Relaxed point defects in ZnTeHg3S3 (R3m)

Each is one defect in a periodic cell, named by the atoms that it adds and removes. Nearby atoms may have rearranged, and its site needn't be the most stable one. Unless it was free, the lattice is the bulk crystal's, which may come from another functional.

One S vacancy (Hg18S17Te6Zn6, charge +2), loosely relaxed in r2SCAN:
47
Lattice="8.3508 -4.8214 3.5011 8.3508 4.8214 -3.5011 -4.1754 7.232 10.5034" pbc="T T T"
Te 8.317 4.799 -1.121
S 6.353 1.234 -0.764
S 1.928 1.173 -0.695
Hg 10.49 3.594 0.033
Hg 12.501 -0.117 0.107
Hg 4.23 0.111 0.157
Hg 6.198 3.701 0.226
Te 8.341 -0.009 2.36
S 12.536 0.125 2.638
S 10.587 3.485 2.578
S 4.195 0.126 2.676
S 2.27 3.587 2.68
S 6.152 3.583 2.733
Zn 12.554 2.397 3.154
Zn 4.199 2.399 3.28
Hg 6.216 -1.348 3.52
Hg 0.175 2.412 3.634
Hg 8.388 2.483 3.551
Hg 2.319 5.992 3.586
Hg 6.25 6.035 3.626
Hg 10.473 -1.086 3.684
Hg 10.477 5.762 3.691
Te 12.661 2.645 5.837
Te 4.119 2.413 5.949
S 6.245 -1.394 6.096
S 8.508 2.513 6.121
S 2.138 6.018 6.127
S 6.363 5.979 6.143
S 0.096 2.397 6.159
S 10.147 6.018 6.183
Hg 6.483 1.073 6.284
S 4.136 9.754 6.287
Zn 8.239 4.763 6.707
Zn 0.731 4.431 6.838
Hg 4.32 4.875 7.186
Hg 6.263 8.369 7.16
Hg 2.023 8.461 7.265
Hg 11.899 4.748 7.433
Te -0.167 4.947 9.235
Te 8.206 4.604 9.39
S 10.475 8.285 9.618
S 4.006 5.046 9.675
S 6.182 8.352 9.658
Zn 4.157 7.336 10.207
Hg 1.858 3.735 10.648
Hg 5.983 4.179 10.953
Zn 4.12 2.418 13.746

One S vacancy (Hg18S17Te6Zn6, charge -2), relaxed in r2SCAN:
47
Lattice="8.3508 -4.8214 3.5011 8.3508 4.8214 -3.5011 -4.1754 7.232 10.5034" pbc="T T T"
Te 8.325 4.835 -1.095
S 6.305 1.176 -0.847
Hg 12.413 -0.135 0.102
Hg 4.041 0.131 0.105
Hg 10.495 3.621 0.124
Hg 6.177 3.613 0.15
Te 8.309 0.008 2.378
S 4.168 0.169 2.646
S 10.559 3.489 2.648
S 10.223 -3.624 2.667
S 12.457 0.085 2.669
S 6.09 3.633 2.69
S 2.234 3.664 2.781
Zn 12.551 2.357 3.239
Zn 4.174 2.436 3.449
Hg -0.099 2.584 3.497
Hg 6.202 -1.359 3.576
Hg 8.295 2.492 3.625
Hg 6.29 6.134 3.614
Hg 10.399 -1.257 3.741
Te 12.64 2.784 5.922
S 6.065 -1.27 6.078
Te 4.658 2.141 6.072
S 0.163 2.387 6.085
S 8.301 2.6 6.127
S 2.213 5.962 6.076
S 10.226 6.029 6.123
S 4.062 9.753 6.146
S 6.38 5.999 6.151
Zn 0.416 4.626 6.58
Zn 8.346 4.836 6.716
Hg 10.425 1.46 6.988
Hg 12.788 5.496 6.972
Hg 6.118 8.457 7.035
Hg 2.303 1.185 7.083
Hg 4.267 4.649 7.082
Hg 2.024 8.448 7.079
Hg 7.015 0.809 8.352
Te -0.122 4.925 9.2
Te 8.038 4.584 9.436
S 4.084 5.036 9.608
S 10.433 8.26 9.58
S 6.134 8.387 9.604
Zn 4.131 7.282 10.185
Hg 5.826 2.997 10.467
Hg 2.027 3.682 10.497
Zn 4.124 2.384 13.74

One S vacancy (Hg18S17Te6Zn6, charge -1, atomic moments summing to 0.7 μB), relaxed in r2SCAN:
47
Lattice="8.3508 -4.8214 3.5011 8.3508 4.8214 -3.5011 -4.1754 7.232 10.5034" pbc="T T T"
Te 8.331 4.836 -1.116
Hg 12.407 -0.1 0.111
Hg 4.068 0.104 0.113
Hg 6.2 3.596 0.15
Hg 10.469 3.62 0.15
Te 8.311 -0.01 2.375
S 4.157 0.152 2.641
S 12.49 0.101 2.666
S 10.558 3.488 2.668
S 2.257 3.639 2.741
S 6.112 3.609 2.689
Zn 12.579 2.381 3.223
Zn 4.19 2.413 3.41
Hg -0.075 2.594 3.472
Hg 6.19 -1.325 3.61
Hg 6.295 6.093 3.635
Hg 10.424 -1.233 3.7
Hg 8.3 2.46 3.668
Te 12.659 2.727 5.914
S 6.091 -1.207 6.118
Te 4.629 2.149 6.055
S 0.119 2.444 6.066
S 2.163 5.971 6.059
S 10.263 6.038 6.103
S 4.1 9.778 6.106
S 8.297 2.562 6.181
S 6.4 5.989 6.156
Zn 0.387 4.651 6.583
Zn 8.371 4.821 6.716
Hg 2.266 1.204 7.031
Hg 10.447 1.419 6.966
Hg 12.736 5.411 7.003
Hg 4.248 4.658 7.05
Hg 6.153 8.441 7.059
Hg 2.043 8.452 7.09
Hg 6.765 0.96 8.417
Te -0.12 4.915 9.198
Te 8.096 4.617 9.427
S 4.095 4.969 9.601
S 10.429 8.29 9.594
S 2.157 8.381 9.646
S 6.121 8.383 9.611
Zn 4.149 7.238 10.192
Hg 5.868 3.068 10.512
Hg 2.001 3.686 10.536
S 6.043 3.569 13.126
Zn 4.102 2.397 13.728

One Te vacancy (Hg18S18Te5Zn6, charge +2), loosely relaxed in r2SCAN:
47
Lattice="8.3508 -4.8214 3.5011 8.3508 4.8214 -3.5011 -4.1754 7.232 10.5034" pbc="T T T"
S 1.953 1.124 -0.801
S 14.722 1.128 -0.808
Hg 4.193 0.009 0.087
Hg 12.494 0 0.088
Hg 5.851 3.387 0.223
Hg 10.847 3.401 0.225
Te 8.351 0.053 2.329
S 4.144 0.123 2.627
S 12.558 0.121 2.63
S 2.176 3.493 2.63
S 6.141 3.55 2.681
S 10.565 3.55 2.684
Zn 4.166 2.397 3.266
Zn 12.543 2.394 3.263
Hg 6.287 -1.227 3.588
Hg 10.408 -1.215 3.6
Hg 8.354 2.447 3.684
Hg -0.009 2.862 3.711
Hg 2.048 6.026 3.659
Hg 6.277 6.034 3.675
Hg 10.437 6.033 3.682
Te 4.178 2.399 5.88
Te 12.531 2.376 5.876
S 6.17 -1.323 6.124
S 0.002 2.503 6.17
S 8.351 2.54 6.182
S 1.989 5.943 6.169
S 6.374 5.965 6.175
S 10.33 5.961 6.184
S 4.165 9.756 6.18
Zn 0.012 4.813 6.707
Zn 8.355 4.83 6.701
Hg 12.524 4.848 7.121
Hg 2.075 8.397 7.055
Hg 6.251 8.42 7.066
Hg 6.293 1.218 7.167
Hg 4.192 4.864 7.16
Te 0.038 4.808 9.353
Te 8.305 4.793 9.351
S 2.217 8.437 9.61
S 6.124 8.448 9.615
S 6.376 1.118 9.679
S 4.176 4.983 9.679
Zn 4.175 7.259 10.199
Hg 2.146 3.593 10.635
Hg 6.206 3.574 10.645
Zn 4.161 2.385 13.369

One Te vacancy (Hg18S18Te5Zn6, charge -2), loosely relaxed in r2SCAN:
47
Lattice="8.3508 -4.8214 3.5011 8.3508 4.8214 -3.5011 -4.1754 7.232 10.5034" pbc="T T T"
Hg 7.264 4.039 -1.42
S 6.366 1.232 -0.806
S 10.082 1.37 -0.824
S 1.824 1.083 -0.662
Hg 12.106 0.206 0.127
Hg 4.256 0.162 0.213
Hg 10.04 4.654 0.387
Te 8.412 -0.059 2.418
S 6.266 3.596 2.545
S 12.671 0.106 2.58
S 2.264 3.438 2.679
S 10.584 3.531 2.699
S 4.173 0.164 2.753
Zn 12.557 2.347 3.158
Zn 4.368 2.486 3.202
Hg -0.085 1.86 3.476
Hg 6.21 -1.286 3.592
Hg 8.28 2.485 3.601
Hg 10.685 -1.053 3.694
Hg 2.094 5.824 3.655
Hg 6.333 5.891 3.657
Hg 10.304 5.992 3.683
Te 4.218 2.315 5.932
Te 12.534 2.316 5.859
S 4.112 9.692 6.097
S 6.311 -1.453 6.192
S -0.037 2.513 6.22
S 8.408 2.463 6.192
S 1.972 5.894 6.207
S 6.356 5.942 6.226
S 10.271 5.932 6.24
Zn 8.304 4.736 6.791
Zn -0.021 4.751 6.773
Hg 6.392 1.069 7.131
Hg 12.523 4.793 7.067
Hg 4.198 4.771 7.196
Hg 2.049 8.354 7.182
Hg 6.191 8.401 7.197
Te -0.066 4.901 9.438
Te 8.27 4.845 9.469
S 6.382 1.118 9.682
S 4.162 4.926 9.727
S 10.413 8.312 9.659
Zn 12.37 7.137 10.211
Zn 4.092 7.235 10.218
Hg 2.061 3.614 10.63
Hg 6.232 3.546 10.829

One Te vacancy (Hg18S18Te5Zn6, charge +1, atomic moments summing to 0.7 μB), loosely relaxed in r2SCAN:
47
Lattice="8.3508 -4.8214 3.5011 8.3508 4.8214 -3.5011 -4.1754 7.232 10.5034" pbc="T T T"
Hg 4.21 0.088 0.068
Hg 12.482 0.06 0.061
Hg 5.798 3.361 0.238
Hg 10.89 3.376 0.242
Te 8.35 0.042 2.343
S 4.132 0.166 2.603
S 12.568 0.172 2.594
S 2.177 3.498 2.622
S 6.386 -3.686 2.682
S 10.289 -3.693 2.685
S 6.162 3.558 2.727
S 10.537 3.563 2.722
Zn 12.533 2.425 3.244
Zn 4.172 2.422 3.271
Hg 6.241 -1.2 3.573
Hg 10.463 -1.188 3.577
Hg 8.348 2.454 3.683
Hg -0.01 2.891 3.714
Hg 2.07 6.008 3.653
Hg 6.289 6.006 3.686
Hg 10.416 6.009 3.698
Te 4.162 2.392 5.899
Te 12.548 2.366 5.877
S 6.167 -1.304 6.119
S 0 2.491 6.183
S 8.359 2.51 6.197
S 1.979 5.919 6.167
S 6.374 5.945 6.199
S 10.312 5.957 6.22
S 4.176 9.756 6.162
Zn 0.007 4.784 6.731
Zn 8.344 4.796 6.719
Hg 12.516 4.839 7.104
Hg 2.095 8.394 7.054
Hg 6.264 8.411 7.066
Hg 6.29 1.221 7.161
Hg 4.188 4.854 7.156
Te 0.029 4.842 9.367
Te 8.325 4.814 9.365
S 2.256 8.403 9.587
S 6.094 8.419 9.594
S 6.381 1.106 9.681
S 4.177 4.944 9.68
Zn 4.179 7.219 10.203
Hg 2.119 3.601 10.634
Hg 6.223 3.568 10.636
Zn 4.158 2.379 13.33

One Te vacancy (Hg18S18Te5Zn6, charge -1, atomic moments summing to 0.7 μB), relaxed in r2SCAN:
47
Lattice="8.3508 -4.8214 3.5011 8.3508 4.8214 -3.5011 -4.1754 7.232 10.5034" pbc="T T T"
Hg 7.294 4.083 -1.078
S 14.62 1.06 -0.768
S 6.391 1.316 -0.839
S 10.119 1.408 -0.815
S 1.843 1.11 -0.687
Hg 4.251 0.194 0.141
Hg 12.093 0.176 0.168
Hg 10.119 4.426 0.234
Te 8.388 -0.033 2.402
S 6.219 3.586 2.497
S 12.696 0.119 2.608
S 4.166 0.144 2.705
S 2.205 3.407 2.674
S 10.535 3.541 2.657
Zn 12.538 2.379 3.146
Zn 4.333 2.461 3.188
Hg 0.047 1.873 3.51
Hg 8.206 2.494 3.631
Hg 2.076 5.849 3.642
Hg 6.306 5.863 3.637
Hg 6.266 -1.286 3.651
Hg 10.661 -1.045 3.67
Hg 10.341 5.986 3.694
Te 4.204 2.311 5.913
Te 12.512 2.339 5.857
S 6.308 -1.457 6.213
S -0.027 2.46 6.151
S 8.383 2.482 6.192
S 1.962 5.885 6.192
S 10.269 5.949 6.237
S 6.357 5.964 6.201
S 4.116 9.706 6.179
Zn -0.018 4.721 6.742
Zn 8.301 4.756 6.783
Hg 12.478 4.787 7.126
Hg 2.01 8.329 7.149
Hg 6.368 1.069 7.153
Hg 4.208 4.766 7.202
Hg 6.241 8.406 7.197
Te -0.025 4.884 9.422
Te 8.26 4.868 9.463
S 6.363 1.085 9.706
S 4.151 4.963 9.726
Zn 12.407 7.143 10.131
Zn 4.101 7.278 10.195
Hg 2.074 3.618 10.692
Hg 6.215 3.534 10.78

One Te vacancy (Hg18S18Te5Zn6, charge -3, atomic moments summing to 0.7 μB), loosely relaxed in r2SCAN:
47
Lattice="8.3508 -4.8214 3.5011 8.3508 4.8214 -3.5011 -4.1754 7.232 10.5034" pbc="T T T"
Hg 7.255 4.11 -1.443
S 6.412 1.256 -0.813
S 10.13 1.331 -0.833
S 1.819 1.075 -0.665
Hg 12.185 0.215 0.124
Hg 10.003 4.404 0.131
Hg 4.277 0.216 0.183
Te 8.421 -0.082 2.434
S 12.689 0.151 2.592
S 6.28 3.579 2.577
S 4.208 0.192 2.71
S 2.251 3.413 2.694
S 10.544 3.531 2.758
Zn 12.516 2.399 3.183
Zn 4.359 2.494 3.205
Hg 6.176 -1.243 3.616
Hg -0.17 1.727 3.618
Hg 8.312 2.464 3.627
Hg 2.057 5.81 3.637
Hg 10.723 -1.007 3.727
Hg 6.36 5.874 3.664
Hg 10.312 5.941 3.663
Te 12.537 2.29 5.887
Te 4.168 2.354 5.925
S 4.126 9.688 6.075
S 6.221 -1.393 6.174
S 8.382 2.483 6.228
S 1.961 5.914 6.198
S 10.29 5.936 6.237
S 6.372 5.958 6.243
S -0.026 2.527 6.292
Zn -0.028 4.779 6.777
Zn 8.325 4.758 6.814
Hg 12.533 4.771 7.046
Hg 6.331 1.031 7.073
Hg 4.203 4.806 7.209
Hg 2.075 8.365 7.176
Hg 6.2 8.425 7.177
Te -0.06 4.927 9.433
Te 8.271 4.843 9.487
S 10.439 8.331 9.632
S 6.371 1.124 9.657
S 4.168 4.937 9.736
Zn 12.374 7.122 10.222
Zn 4.118 7.24 10.244
Hg 2.06 3.61 10.613
Hg 6.216 3.513 10.829

One Hg vacancy (Hg17S18Te6Zn6, charge -2), loosely relaxed in r2SCAN:
47
Lattice="8.3508 -4.8214 3.5011 8.3508 4.8214 -3.5011 -4.1754 7.232 10.5034" pbc="T T T"
Te 8.35 4.858 -1.105
Hg 12.533 0.013 0.135
Hg 10.493 3.64 0.13
Hg 4.146 0.063 0.172
Hg 6.244 3.592 0.16
Te 8.338 0.016 2.385
S 10.555 3.554 2.646
S 10.298 -3.664 2.665
S 12.489 0.065 2.669
S 4.185 0.175 2.684
S 6.12 3.542 2.673
S 2.161 3.577 2.764
Zn 12.514 2.355 3.196
Zn 4.131 2.455 3.451
Hg -0.201 2.593 3.597
Hg 6.311 6.027 3.609
Hg 6.253 -1.253 3.705
Hg 10.41 -1.225 3.747
Hg 8.401 2.5 3.68
Te 12.484 2.374 5.89
Te 4.642 2.171 6.028
S 6.386 5.981 6.148
S 10.392 5.983 6.095
S 4.161 9.748 6.145
S 6.021 -1.21 6.175
S 0.031 2.551 6.162
S 8.201 2.618 6.158
S 1.974 5.91 6.161
Zn 8.416 4.87 6.635
Zn -0.093 4.864 6.71
Hg 2.243 1.365 6.993
Hg 4.141 4.648 7.01
Hg 10.177 1.337 7.098
Hg 12.684 4.91 7.065
Hg 2.096 8.37 7.109
Hg 6.222 8.397 7.11
Te 8.343 4.819 9.349
Te 0.026 4.832 9.399
S 6.36 1.153 9.513
S 4.228 4.944 9.607
S 2.207 8.364 9.655
S 6.149 8.383 9.664
Zn 4.185 7.204 10.209
Hg 6.247 3.427 10.604
Hg 2.2 3.583 10.579
S 2.206 3.538 13.137
Zn 4.166 2.381 13.73

One Hg vacancy (Hg17S18Te6Zn6, charge -1, atomic moments summing to 0.7 μB), loosely relaxed in r2SCAN:
47
Lattice="8.3508 -4.8214 3.5011 8.3508 4.8214 -3.5011 -4.1754 7.232 10.5034" pbc="T T T"
Te 8.315 4.893 -1.104
S 10.323 1.163 -0.839
Hg 4.141 0.057 0.138
Hg 6.212 3.572 0.134
Hg 10.467 3.635 0.114
Hg 12.52 0.015 0.15
Te 8.357 0.014 2.394
S 10.54 3.565 2.638
S 10.304 -3.661 2.667
S 4.175 0.133 2.662
S 12.491 0.102 2.683
S 6.138 3.547 2.664
S 2.202 3.569 2.79
Zn 12.499 2.397 3.212
Zn 4.188 2.399 3.344
Hg -0.172 2.63 3.602
Hg 6.29 6.024 3.601
Hg 6.243 -1.266 3.658
Hg 10.425 -1.235 3.749
Hg 8.396 2.499 3.687
Te 12.468 2.391 5.898
Te 4.612 2.151 6.009
S 6.389 5.971 6.14
S 10.385 5.967 6.107
S 6.011 -1.142 6.159
S 0.043 2.56 6.165
S 8.157 2.587 6.169
S 2.016 5.876 6.166
S 4.163 9.758 6.153
Zn 8.409 4.842 6.641
Zn -0.082 4.878 6.72
Hg 2.191 1.309 7.033
Hg 10.172 1.344 7.111
Hg 4.209 4.706 7.073
Hg 12.698 4.926 7.083
Hg 2.106 8.375 7.11
Hg 6.21 8.403 7.11
Te 0.021 4.819 9.396
Te 8.35 4.807 9.351
S 6.37 1.156 9.495
S 4.235 4.939 9.637
S 10.545 8.356 9.638
S 2.207 8.357 9.656
Zn 4.19 7.211 10.214
Hg 6.265 3.42 10.613
Hg 2.198 3.578 10.584
Zn 4.166 2.392 13.72

One Zn vacancy (Hg18S18Te6Zn5, charge -2), loosely relaxed in r2SCAN:
47
Lattice="8.3508 -4.8214 3.5011 8.3508 4.8214 -3.5011 -4.1754 7.232 10.5034" pbc="T T T"
Te 8.378 4.823 -1.145
Hg 4.198 0.025 0.132
Hg 10.468 3.549 0.166
Hg 6.257 3.622 0.184
Te 8.326 0.026 2.336
S 12.53 0.097 2.62
S 2.217 3.513 2.642
S 4.183 0.113 2.666
S 6.165 3.557 2.693
S 10.539 3.558 2.689
Zn 4.203 2.396 3.227
Zn 12.493 2.38 3.224
Hg 6.249 -1.288 3.639
Hg 10.44 -1.203 3.617
Hg 1.98 6.001 3.603
Hg 0.01 2.428 3.7
Hg 8.369 2.411 3.774
Hg 10.463 6.039 3.815
Hg 6.244 6.062 3.797
Te 4.162 2.404 5.889
Te 12.538 2.393 5.888
S 4.138 9.806 6.133
S 6.132 -1.322 6.171
S 0.008 2.515 6.209
S 8.348 2.491 6.236
S 1.941 5.983 6.161
S 6.349 5.986 6.257
S 10.361 5.979 6.272
Zn 0.005 4.806 6.74
Hg 12.56 4.974 7.045
Hg 6.36 1.175 7.086
Hg 4.167 4.97 7.055
Hg 6.101 8.376 7.066
Hg 1.903 8.56 7.081
Te 8.342 4.834 8.988
Te -0.002 4.793 9.41
S 6.422 1.161 9.65
S 4.223 4.997 9.636
S 2.186 8.416 9.606
S 10.528 8.37 9.635
S 6.172 8.379 9.656
Zn 4.179 7.271 10.154
Hg 2.257 3.563 10.537
Hg 6.456 3.73 10.617
Hg 8.359 7.031 10.602
S 6.158 3.563 13.128
Zn 4.157 2.434 13.662

One Zn vacancy (Hg18S18Te6Zn5, charge -1, atomic moments summing to 0.7 μB), relaxed in r2SCAN:
47
Lattice="8.3508 -4.8214 3.5011 8.3508 4.8214 -3.5011 -4.1754 7.232 10.5034" pbc="T T T"
Te 8.385 4.819 -1.144
Hg 4.198 0.027 0.142
Hg 6.252 3.628 0.155
Hg 10.477 3.552 0.16
Te 8.319 0.039 2.34
S 12.525 0.103 2.619
S 2.213 3.519 2.639
S 4.189 0.126 2.673
S 6.169 3.573 2.678
S 10.541 3.556 2.694
Zn 4.2 2.409 3.223
Zn 12.501 2.381 3.22
Hg 6.247 -1.298 3.629
Hg 10.438 -1.2 3.611
Hg 1.96 5.984 3.599
Hg 0.01 2.422 3.688
Hg 8.369 2.428 3.765
Hg 6.288 6.036 3.797
Hg 10.446 6.029 3.795
Te 4.164 2.401 5.888
Te 12.539 2.396 5.907
S 4.136 9.809 6.136
S 6.137 -1.321 6.167
S 0.006 2.51 6.205
S 8.342 2.487 6.226
S 1.937 5.987 6.16
S 6.318 5.992 6.261
S 10.37 5.961 6.264
Zn 0.002 4.803 6.751
Hg 6.365 1.153 7.085
Hg 4.139 4.944 7.076
Hg 12.576 4.978 7.059
Hg 6.101 8.392 7.09
Hg 1.905 8.559 7.083
Te 8.331 4.838 8.967
Te 0.004 4.785 9.424
S 4.211 5.011 9.649
S 2.179 8.419 9.604
S 10.531 8.362 9.63
S 6.425 1.162 9.655
S 6.181 8.377 9.662
Zn 4.178 7.29 10.156
Hg 2.265 3.548 10.538
Hg 6.458 3.74 10.618
Hg 8.366 7.018 10.606
S 6.166 3.566 13.128
Zn 4.165 2.442 13.672

One interstitial S atom (Hg18S19Te6Zn6, charge -2), loosely relaxed in r2SCAN:
49
Lattice="8.3508 -4.8214 3.5011 8.3508 4.8214 -3.5011 -4.1754 7.232 10.5034" pbc="T T T"
Te 8.351 4.814 -1.054
Hg 4.186 -0.033 0.063
Hg 12.544 -0.013 0.076
Hg 6.28 3.434 0.164
Hg 10.418 3.492 0.182
Te 8.336 0.01 2.382
S 4.077 0.004 2.592
S 12.633 -0.003 2.605
S 5.861 3.321 2.565
S 10.855 3.33 2.574
S 2.134 3.553 2.602
S 10.337 -3.634 2.698
S 6.379 -3.606 2.775
Zn 3.977 2.255 3.126
Zn 12.73 2.254 3.14
Hg 6.272 6.016 3.547
Hg 10.537 -1.138 3.591
Hg 8.374 2.416 3.607
Hg 10.437 6.029 3.562
Hg 6.151 -1.11 3.65
Hg 0.011 2.475 3.665
Hg 2.091 5.967 3.658
S 8.365 4.85 4.109
Te 4.135 2.41 5.874
Te 12.552 2.422 5.872
S -0.008 2.952 6.044
S 6.217 -1.253 6.148
S 2.05 6.084 6.2
S 8.35 2.333 6.335
S 6.184 5.981 6.32
S 4.247 9.847 6.254
S 10.489 6.009 6.367
Zn 8.349 4.796 6.454
Zn -0.006 5.111 6.626
Hg 2.137 8.56 7.04
Hg 6.236 8.36 7.143
Hg 6.248 1.176 7.177
Hg 12.588 4.881 7.217
Hg 4.114 4.86 7.251
Te 8.33 4.821 9.246
Te 0.016 4.755 9.334
S 2.203 8.3 9.573
S 6.3 1.296 9.719
S 6.146 8.323 9.676
S 4.111 4.951 9.781
Zn 4.17 7.234 10.208
Hg 2.091 3.547 10.746
Hg 6.244 3.733 10.671
Zn 4.186 2.482 13.796

One interstitial S atom (Hg18S19Te6Zn6, charge -1, atomic moments summing to 0.7 μB), loosely relaxed in r2SCAN:
49
Lattice="8.3508 -4.8214 3.5011 8.3508 4.8214 -3.5011 -4.1754 7.232 10.5034" pbc="T T T"
Te 8.355 4.795 -1.058
Hg 4.164 -0.01 0.076
Hg 12.564 -0.033 0.074
Hg 6.275 3.432 0.156
Hg 10.431 3.482 0.169
Te 8.335 0.001 2.385
S 4.097 -0.018 2.613
S 12.618 -0.032 2.611
S 5.888 3.336 2.586
S 10.818 3.346 2.594
S 2.162 3.522 2.632
S 10.326 -3.635 2.695
S 6.388 -3.618 2.769
Zn 4.01 2.219 3.168
Zn 12.691 2.215 3.156
Hg 8.351 2.46 3.502
Hg 10.523 -1.163 3.622
Hg 6.256 6.124 3.618
Hg 6.172 -1.146 3.676
Hg 0.002 2.444 3.66
Hg 2.065 5.956 3.656
S 8.356 4.857 4.06
Te 4.153 2.411 5.882
Te 12.536 2.411 5.867
S -0.014 2.928 6.064
S 6.184 -1.28 6.176
S 8.348 2.337 6.23
S 2.052 6.079 6.188
S 4.236 9.831 6.215
S 6.216 6.006 6.31
S 10.461 6.048 6.331
Zn 8.358 4.799 6.443
Zn 0.021 5.097 6.69
Hg 2.055 1.334 7.106
Hg 2.134 8.561 7.057
Hg 6.278 1.171 7.188
Hg 4.121 4.873 7.22
Hg 12.57 4.889 7.178
Hg 6.225 8.394 7.166
Te 8.338 4.805 9.225
Te 0.01 4.768 9.358
S 2.198 8.299 9.585
S 6.33 1.27 9.719
S 6.151 8.314 9.689
S 4.136 4.952 9.754
Zn 4.168 7.232 10.199
Hg 2.11 3.596 10.746
Hg 6.258 3.72 10.669
Zn 4.186 2.454 13.781

One interstitial Te atom (Hg18S18Te7Zn6, charge -2), relaxed in r2SCAN:
49
Lattice="8.3508 -4.8214 3.5011 8.3508 4.8214 -3.5011 -4.1754 7.232 10.5034" pbc="T T T"
Te 8.323 4.729 -1.048
Hg 12.583 0.095 0.079
Hg 10.376 3.381 0.277
Hg 6.327 3.343 0.382
Te 8.362 0.094 2.343
S 3.963 -0.125 2.523
S 1.972 3.544 2.513
S 12.793 -0.088 2.599
S 11.07 3.151 2.592
S 6.402 -3.587 2.695
S 10.331 -3.58 2.729
S 5.629 3.157 2.703
Te 8.382 4.866 2.77
Zn 3.707 2.119 3.016
Zn 12.997 2.179 3.037
Hg 6.135 -1.007 3.528
Hg 10.605 -0.992 3.51
Hg 2.205 5.877 3.558
Hg 0.004 2.335 3.799
Hg 6.179 6.024 3.801
Hg 8.342 2.401 3.851
Hg 10.489 6.064 3.945
Te 3.991 2.347 5.811
Te 12.627 2.403 5.802
S 6.394 -1.247 6.03
S -0.014 3.242 6.039
S 2.141 6.257 6.095
S 4.315 9.898 6.167
S 6.31 5.904 6.344
S 8.357 2.426 6.377
Zn 0.003 5.423 6.372
S 10.349 5.903 6.456
Zn 8.313 4.74 6.783
Hg 6.153 1.124 7.024
Hg 4.05 4.777 7.118
Hg 12.703 4.802 7.145
Hg 6.347 8.422 7.122
Hg 2.279 8.681 7.1
Te 0.005 4.779 9.162
Te 8.329 4.82 9.448
S 6.226 1.453 9.594
S 6.13 8.239 9.609
S 2.209 8.281 9.589
S 4.058 4.914 9.667
Zn 4.147 7.17 10.178
Hg -0.022 7.17 10.5
Hg 1.983 3.594 10.692
Hg 6.112 3.805 10.737
Zn 4.198 2.519 13.805

One interstitial Te atom (Hg18S18Te7Zn6, charge -1, atomic moments summing to 0.7 μB), relaxed in r2SCAN:
49
Lattice="8.3508 -4.8214 3.5011 8.3508 4.8214 -3.5011 -4.1754 7.232 10.5034" pbc="T T T"
Te 8.317 4.709 -1.067
S 1.963 1.145 -0.79
Hg 12.627 0.08 0.087
Hg 10.403 3.451 0.259
Hg 6.282 3.514 0.386
S 3.965 -0.115 2.438
Te 8.393 0.186 2.398
S 2.225 3.623 2.536
S 12.69 -0.045 2.623
S 6.438 -3.616 2.722
S 10.963 3.391 2.657
Te 8.374 5.609 2.682
S 5.819 3.154 2.773
Zn 3.853 2.083 3.091
Zn 12.81 2.193 3.123
Hg 0.035 2.587 3.069
Hg 6.148 -0.997 3.402
Hg 10.511 -1.138 3.494
Hg 8.517 2.808 3.59
Hg 5.939 5.594 3.994
Hg 10.671 6.013 4.134
S -0.544 3.235 5.486
S 6.146 -1.193 5.922
Te 4.03 2.328 5.852
Te 12.686 2.317 5.862
S 2.083 6.09 6.144
S 8.33 2.487 6.199
S 4.282 9.761 6.191
S 6.299 5.829 6.458
Zn 0.052 5.114 6.566
S 10.433 5.783 6.569
Zn 8.337 4.72 6.865
Hg 6.249 1.208 7.08
Hg 10.446 1.333 7.085
Hg 4.036 4.72 7.226
Hg 12.863 4.704 7.193
Hg 6.29 8.369 7.178
Hg 2.234 8.517 7.167
Te 0.02 4.644 9.223
Te 8.351 4.787 9.507
S 6.332 1.367 9.641
S 4.052 4.922 9.737
S 2.231 8.329 9.677
S 6.164 8.268 9.679
Zn 4.173 7.184 10.273
Hg 0.016 7.166 10.367
Hg 2.044 3.497 10.728
Hg 6.102 3.729 10.698
Zn 4.189 2.382 13.797

One interstitial Hg atom (Hg19S18Te6Zn6, charge +2), loosely relaxed in r2SCAN:
49
Lattice="8.3508 -4.8214 3.5011 8.3508 4.8214 -3.5011 -4.1754 7.232 10.5034" pbc="T T T"
Te 8.266 4.837 -1.173
S 6.35 1.195 -0.84
S 10.346 1.16 -0.843
Hg 10.488 3.632 -0.138
Hg 4.164 0.089 0.05
Hg 12.53 0.007 0.051
Hg 6.183 3.61 0.141
Te 8.3 0.053 2.342
S 10.599 3.552 2.457
S 12.472 0.01 2.589
S 4.142 0.239 2.579
S 2.145 3.578 2.553
S 6.339 -3.621 2.671
S 6.094 3.708 2.656
Zn 4.139 2.509 3.111
Zn 12.404 2.234 3.152
Hg 8.346 2.613 3.268
Hg 10.408 -1.231 3.521
Hg 6.122 -1.119 3.499
Hg 6.366 6.283 3.55
Hg 0.277 2.248 3.787
Hg 2.26 5.808 3.762
Hg 10.544 5.607 3.856
Te 3.851 2.522 5.809
Te 12.452 2.471 5.845
S 8.797 2.819 5.894
S 6.09 -1.59 6.027
Hg 6.467 2.487 6.033
S 6.344 5.967 6.085
S 0.186 2.567 6.232
S 1.909 6.114 6.179
S 10.41 6.193 6.222
S 4.224 9.807 6.234
Zn 8.433 5.048 6.626
Zn 0.042 4.849 6.773
Hg 4.037 5.014 7.108
Hg 6.277 8.342 7.154
Hg 2.126 8.652 7.177
Hg 12.37 4.854 7.274
Hg 6.126 0.029 7.735
Te 8.347 4.814 9.269
Te -0.041 4.852 9.39
S 4.194 5.075 9.611
S 6.363 1.162 9.788
Zn 4.165 7.34 10.212
Hg 2.164 3.915 10.694
Hg 6.223 3.873 10.667
S 6.111 3.557 13.125
Zn 4.131 2.462 13.68
